Relaxed structures: P3121 Te(10-10) on Cmcm BaZnOS(110)

3 cells of Te(10-10) on 2 of BaZnOS(110), with [0001] along [001]; the film is strained by +2.4% and +0.2% in the plane and −1.9% along its normal. The learned potential PET-MAD placed the film on the substrate, for up to three pairs of terminations. DFT then relaxed up to 6 Å on each side of the interface, with the rest of the substrate held and the rest of the film rigid, and the same atoms of each slab alone.

The interface (Ba20O20S20Te54Zn20), relaxed in r2SCAN+rVV10:
134
Lattice="6.0943 0 0 0 13.4263 0 0 0 53.76" pbc="T T F"
S 1.523 3.465 6.565
S 1.523 10.178 6.565
Ba 4.57 2.953 7.146
Ba 4.57 9.666 7.146
Ba 1.523 0.067 7.809
Ba 1.523 6.78 7.809
S 4.569 6.024 7.898
S 4.569 12.737 7.898
Zn 1.523 3.237 8.827
Zn 1.523 9.95 8.827
O 3.061 2.078 9.309
O 6.072 2.082 9.31
O 3.061 8.791 9.309
O 6.072 8.795 9.31
Zn 4.569 0.824 9.633
Zn 4.569 7.537 9.633
S 1.524 5.017 10.384
S 1.524 11.73 10.384
Ba 4.571 3.988 10.758
Ba 4.571 10.701 10.758
Ba 1.522 1.367 11.536
Ba 1.522 8.08 11.536
S 4.569 0.287 11.886
S 4.569 7 11.886
Zn 1.524 4.467 12.65
Zn 1.524 11.18 12.65
O 0 3.259 13.021
O 3.047 3.259 13.021
O 0 9.972 13.021
O 3.047 9.972 13.021
Zn 4.571 2.05 13.391
Zn 4.571 8.764 13.391
S 1.524 6.209 14.173
S 1.524 12.922 14.173
Ba 4.571 5.146 14.499
Ba 4.571 11.859 14.499
Ba 1.524 2.523 15.302
Ba 1.524 9.236 15.302
S 4.571 1.46 15.628
S 4.571 8.173 15.628
Zn 1.524 5.619 16.41
Zn 1.524 12.332 16.41
O 0 4.41 16.78
O 3.047 4.41 16.78
O 0 11.123 16.78
O 3.047 11.123 16.78
Zn 4.571 3.202 17.15
Zn 4.571 9.915 17.15
S 1.524 0.647 17.933
S 1.524 7.36 17.933
Ba 4.571 6.297 18.258
Ba 4.571 13.01 18.258
Ba 1.524 3.675 19.062
Ba 1.524 10.388 19.062
S 4.571 2.611 19.387
S 4.571 9.325 19.387
Zn 1.519 0.025 20.151
Zn 1.524 6.765 20.195
O 0.018 5.512 20.48
O 3.054 5.529 20.505
O 3.033 12.266 20.538
O 6.082 12.27 20.541
Zn 4.548 11.067 20.935
Zn 4.588 4.373 20.994
S 1.568 1.73 21.73
S 1.513 8.556 21.699
Ba 4.595 0.76 21.998
Ba 4.558 7.57 21.992
Ba 1.552 4.731 22.705
Ba 1.468 11.456 22.745
S 4.493 10.533 23.198
S 4.595 3.592 23.257
O 0.002 6.493 23.752
Zn 1.441 1.216 23.939
O 3.054 6.504 23.855
Zn 1.531 7.599 23.872
O 6.09 13.293 24.106
Zn 4.586 5.593 24.45
O 2.784 13.302 24.59
Zn 4.494 12.299 24.691
Te 1.03 3.175 25.882
Te 1.305 12.634 26.072
Te 0.976 8.293 26.439
Te 5.056 1.515 27.122
Te 5.128 6.234 27.108
Te 5.011 11.038 27.081
Te 3.12 3.428 27.809
Te 3.122 7.945 28.191
Te 3.111 12.677 28.295
Te 1.119 1.39 30.016
Te 1.164 5.799 29.993
Te 1.17 10.322 29.995
Te 5.217 4.092 30.991
Te 5.217 8.568 30.991
Te 5.217 13.043 30.991
Te 3.196 1.353 31.997
Te 3.196 5.828 31.997
Te 3.196 10.304 31.997
Te 1.163 3.592 33.775
Te 1.163 8.068 33.775
Te 1.163 12.543 33.775
Te 5.217 1.855 34.784
Te 5.217 6.33 34.784
Te 5.217 10.806 34.784
Te 3.196 3.591 35.791
Te 3.196 8.066 35.791
Te 3.196 12.542 35.791
Te 1.163 1.355 37.568
Te 1.163 5.83 37.568
Te 1.163 10.305 37.568
Te 5.217 4.092 38.577
Te 5.217 8.568 38.577
Te 5.217 13.043 38.577
Te 3.196 1.353 39.584
Te 3.196 5.828 39.584
Te 3.196 10.304 39.584
Te 1.163 3.592 41.362
Te 1.163 8.068 41.362
Te 1.163 12.543 41.362
Te 5.217 1.855 42.371
Te 5.217 6.33 42.371
Te 5.217 10.806 42.371
Te 3.185 3.592 43.357
Te 3.185 8.067 43.357
Te 3.185 12.543 43.357
Te 1.122 1.353 45.198
Te 1.122 5.829 45.198
Te 1.122 10.304 45.198
Te 5.201 4.097 46.289
Te 5.201 8.573 46.289
Te 5.201 13.048 46.289
Te 3.153 1.282 47.17
Te 3.153 5.757 47.17
Te 3.153 10.233 47.17

The strained slab of P3121 Te(10-10) alone (Te54), relaxed in r2SCAN+rVV10:
54
Lattice="6.0943 0 0 0 13.4263 0 0 0 34.56" pbc="T T F"
Te 1.153 3.488 6.817
Te 1.151 7.964 6.818
Te 1.153 12.44 6.817
Te 5.21 1.812 7.736
Te 5.208 6.288 7.737
Te 5.21 10.764 7.737
Te 3.174 3.552 8.774
Te 3.172 8.029 8.774
Te 3.173 12.504 8.774
Te 1.12 1.32 10.6
Te 1.12 5.796 10.6
Te 1.119 10.271 10.601
Te 5.18 4.059 11.595
Te 5.18 8.535 11.595
Te 5.18 13.01 11.595
Te 3.158 1.32 12.601
Te 3.158 5.795 12.601
Te 3.158 10.271 12.601
Te 1.126 3.559 14.379
Te 1.126 8.035 14.379
Te 1.126 12.51 14.379
Te 5.18 1.822 15.388
Te 5.18 6.297 15.388
Te 5.18 10.773 15.388
Te 3.158 3.558 16.395
Te 3.158 8.033 16.395
Te 3.158 12.509 16.395
Te 1.126 1.322 18.172
Te 1.126 5.797 18.172
Te 1.126 10.273 18.172
Te 5.18 4.059 19.181
Te 5.18 8.535 19.181
Te 5.18 13.01 19.181
Te 3.158 1.32 20.188
Te 3.158 5.795 20.188
Te 3.158 10.271 20.188
Te 1.126 3.559 21.966
Te 1.126 8.035 21.966
Te 1.126 12.51 21.966
Te 5.18 1.822 22.975
Te 5.18 6.297 22.975
Te 5.18 10.773 22.975
Te 3.148 3.559 23.961
Te 3.148 8.034 23.961
Te 3.148 12.51 23.961
Te 1.085 1.32 25.802
Te 1.085 5.796 25.802
Te 1.085 10.271 25.802
Te 5.164 4.064 26.893
Te 5.164 8.54 26.893
Te 5.164 13.015 26.893
Te 3.116 1.249 27.774
Te 3.116 5.724 27.774
Te 3.116 10.2 27.774

The interface (Ba20O20S20Te54Zn20), relaxed in r2SCAN+rVV10:
134
Lattice="6.0943 0 0 0 13.4263 0 0 0 56" pbc="T T F"
Zn 1.523 2.069 7.533
Zn 1.523 8.782 7.533
O 3.07 1.114 7.896
O 6.076 1.108 7.898
O 3.07 7.827 7.896
O 6.076 7.821 7.898
Zn 4.57 0.054 8.133
Zn 4.57 6.768 8.133
S 1.522 4.039 8.624
S 1.522 10.752 8.624
Ba 4.571 2.984 9.05
Ba 4.571 9.697 9.05
Ba 1.523 0.135 9.904
Ba 1.523 6.848 9.904
S 4.567 5.845 10.223
S 4.567 12.558 10.223
Zn 1.524 3.32 10.883
Zn 1.524 10.033 10.883
O 3.054 2.145 11.319
O 6.088 2.144 11.32
O 3.054 8.859 11.319
O 6.088 8.857 11.32
Zn 4.57 0.936 11.68
Zn 4.57 7.65 11.68
S 1.524 5.057 12.477
S 1.524 11.771 12.477
Ba 4.571 3.994 12.803
Ba 4.571 10.707 12.803
Ba 1.524 1.372 13.606
Ba 1.524 8.085 13.606
S 4.571 0.308 13.932
S 4.571 7.022 13.932
Zn 1.524 4.467 14.714
Zn 1.524 11.18 14.714
O 0 3.259 15.084
O 3.047 3.259 15.084
O 0 9.972 15.084
O 3.047 9.972 15.084
Zn 4.571 2.05 15.455
Zn 4.571 8.764 15.455
S 1.524 6.209 16.237
S 1.524 12.922 16.237
Ba 4.571 5.146 16.563
Ba 4.571 11.859 16.563
Ba 1.524 2.523 17.366
Ba 1.524 9.236 17.366
S 4.571 1.46 17.692
S 4.571 8.173 17.692
Zn 1.524 5.619 18.474
Zn 1.524 12.332 18.474
O 0 4.41 18.844
O 3.047 4.41 18.844
O 0 11.123 18.844
O 3.047 11.123 18.844
Zn 4.571 3.202 19.214
Zn 4.571 9.915 19.214
S 1.519 0.691 19.947
S 1.521 7.35 20.014
Ba 4.568 6.296 20.347
Ba 4.566 13.026 20.296
Ba 1.522 3.699 21.107
Ba 1.52 10.351 21.122
S 4.571 2.65 21.461
S 4.569 9.321 21.479
Zn 1.517 0.107 22.154
Zn 1.523 6.842 22.301
O 0.004 12.29 22.521
O 3.019 12.283 22.51
O 3.021 5.579 22.615
O 6.09 5.61 22.632
Zn 4.555 11.126 22.947
Zn 4.562 4.407 23.03
S 1.518 1.601 23.9
S 1.534 8.456 23.95
Ba 4.576 0.887 24.064
Ba 4.58 7.601 24.144
Ba 1.516 4.594 24.735
Ba 1.521 11.632 24.703
S 4.578 3.925 25.241
S 4.618 10.969 25.237
Te 2.915 9.666 27.228
Te 2.71 1.344 27.288
Te 2.564 5.878 27.85
Te 0.667 13.017 28.209
Te 0.584 3.987 28.54
Te 0.66 8.374 28.541
Te 4.708 1.256 29.3
Te 4.731 10.232 29.306
Te 4.704 5.681 29.692
Te 2.676 3.44 31.235
Te 2.661 7.991 31.265
Te 2.66 12.419 31.278
Te 0.635 1.725 32.258
Te 0.635 6.201 32.258
Te 0.635 10.676 32.258
Te 4.707 3.462 33.264
Te 4.707 7.937 33.264
Te 4.707 12.412 33.264
Te 2.675 1.225 35.042
Te 2.675 5.701 35.042
Te 2.675 10.176 35.042
Te 0.635 3.963 36.051
Te 0.635 8.439 36.051
Te 0.635 12.914 36.051
Te 4.707 1.224 37.058
Te 4.707 5.699 37.058
Te 4.707 10.175 37.058
Te 2.675 3.463 38.835
Te 2.675 7.939 38.835
Te 2.675 12.414 38.835
Te 0.635 1.725 39.844
Te 0.635 6.201 39.844
Te 0.635 10.676 39.844
Te 4.707 3.462 40.851
Te 4.707 7.937 40.851
Te 4.707 12.412 40.851
Te 2.675 1.225 42.629
Te 2.675 5.701 42.629
Te 2.675 10.176 42.629
Te 0.635 3.963 43.638
Te 0.635 8.439 43.638
Te 0.635 12.914 43.638
Te 4.697 1.225 44.624
Te 4.697 5.7 44.624
Te 4.697 10.176 44.624
Te 2.634 3.462 46.465
Te 2.634 7.937 46.465
Te 2.634 12.413 46.465
Te 0.619 1.73 47.556
Te 0.619 6.206 47.556
Te 0.619 10.681 47.556
Te 4.665 3.39 48.437
Te 4.665 7.866 48.437
Te 4.665 12.341 48.437

The interface (Ba20O20S20Te54Zn20), relaxed in r2SCAN+rVV10:
134
Lattice="6.0943 0 0 0 13.4263 0 0 0 56" pbc="T T F"
Ba 1.526 0.262 7.438
Ba 1.526 6.975 7.438
S 4.569 5.927 7.455
S 4.569 12.64 7.455
O 2.96 2.047 8.845
Zn 1.525 3.242 8.773
O 2.96 8.76 8.845
Zn 1.525 9.956 8.773
O 0.084 2.05 8.851
O 0.084 8.763 8.851
Zn 4.571 0.891 8.963
Zn 4.571 7.605 8.963
S 1.524 5.123 9.917
S 1.524 11.836 9.917
Ba 4.571 4.001 10.046
Ba 4.571 10.714 10.046
Ba 1.522 1.305 11.191
Ba 1.522 8.018 11.191
S 4.568 0.315 11.331
S 4.568 7.028 11.331
Zn 1.524 4.447 12.167
Zn 1.524 11.161 12.167
O 0 3.259 12.505
O 3.047 3.259 12.505
O 0 9.972 12.505
O 3.047 9.972 12.505
Zn 4.571 2.05 12.876
Zn 4.571 8.764 12.876
S 1.524 6.209 13.658
S 1.524 12.922 13.658
Ba 4.571 5.146 13.983
Ba 4.571 11.859 13.983
Ba 1.524 2.523 14.787
Ba 1.524 9.236 14.787
S 4.571 1.46 15.112
S 4.571 8.173 15.112
Zn 1.524 5.619 15.895
Zn 1.524 12.332 15.895
O 0 4.41 16.265
O 3.047 4.41 16.265
O 0 11.123 16.265
O 3.047 11.123 16.265
Zn 4.571 3.202 16.635
Zn 4.571 9.915 16.635
S 1.524 0.647 17.418
S 1.524 7.36 17.418
Ba 4.571 6.297 17.743
Ba 4.571 13.01 17.743
Ba 1.524 3.675 18.546
Ba 1.524 10.388 18.546
S 4.571 2.611 18.872
S 4.571 9.325 18.872
Zn 1.524 0.057 19.654
Zn 1.524 6.77 19.654
O 6.092 5.548 20.028
O 3.047 5.552 20.024
O 3.058 12.276 20.005
O 6.091 12.269 20.018
Zn 4.567 4.367 20.39
Zn 4.569 11.081 20.382
S 1.534 1.79 21.196
S 1.506 8.487 21.196
Ba 4.583 0.805 21.36
Ba 4.557 7.514 21.381
Ba 1.502 4.853 22.408
Ba 1.533 11.536 22.392
S 4.548 10.379 22.63
S 4.555 3.687 22.655
Zn 1.586 1.14 23.521
Zn 1.484 7.878 23.556
O 6.055 0.036 23.654
O 3.2 0.059 23.657
O 5.98 6.749 23.705
O 3.104 6.781 23.659
Zn 4.529 5.563 23.824
Zn 4.617 12.252 23.775
S 1.357 9.703 24.891
S 1.523 2.912 24.962
Ba 4.7 1.747 25.152
Ba 4.513 8.509 25.221
Te 2.191 1.957 27.498
Te 2.407 6.124 27.451
Te 2.485 10.568 27.454
Te 0.163 0.129 28.347
Te 0.262 4.5 28.503
Te 0.337 9.075 28.581
Te 4.385 6.356 29.418
Te 4.385 1.928 29.545
Te 4.421 10.894 29.573
Te 2.491 4.125 31.362
Te 2.495 8.648 31.372
Te 2.498 13.083 31.353
Te 0.471 2.406 32.355
Te 0.471 6.881 32.355
Te 0.471 11.357 32.355
Te 4.544 4.142 33.362
Te 4.544 8.617 33.362
Te 4.544 13.093 33.362
Te 2.512 1.906 35.139
Te 2.512 6.381 35.139
Te 2.512 10.857 35.139
Te 0.471 0.168 36.148
Te 0.471 4.644 36.148
Te 0.471 9.119 36.148
Te 4.544 1.904 37.155
Te 4.544 6.38 37.155
Te 4.544 10.855 37.155
Te 2.512 4.144 38.933
Te 2.512 8.619 38.933
Te 2.512 13.095 38.933
Te 0.471 2.406 39.942
Te 0.471 6.881 39.942
Te 0.471 11.357 39.942
Te 4.544 4.142 40.948
Te 4.544 8.617 40.948
Te 4.544 13.093 40.948
Te 2.512 1.906 42.726
Te 2.512 6.381 42.726
Te 2.512 10.857 42.726
Te 0.471 0.168 43.735
Te 0.471 4.644 43.735
Te 0.471 9.119 43.735
Te 4.534 1.905 44.721
Te 4.534 6.381 44.721
Te 4.534 10.856 44.721
Te 2.47 4.142 46.562
Te 2.47 8.618 46.562
Te 2.47 13.093 46.562
Te 0.455 2.411 47.653
Te 0.455 6.886 47.653
Te 0.455 11.362 47.653
Te 4.501 4.071 48.534
Te 4.501 8.546 48.534
Te 4.501 13.022 48.534
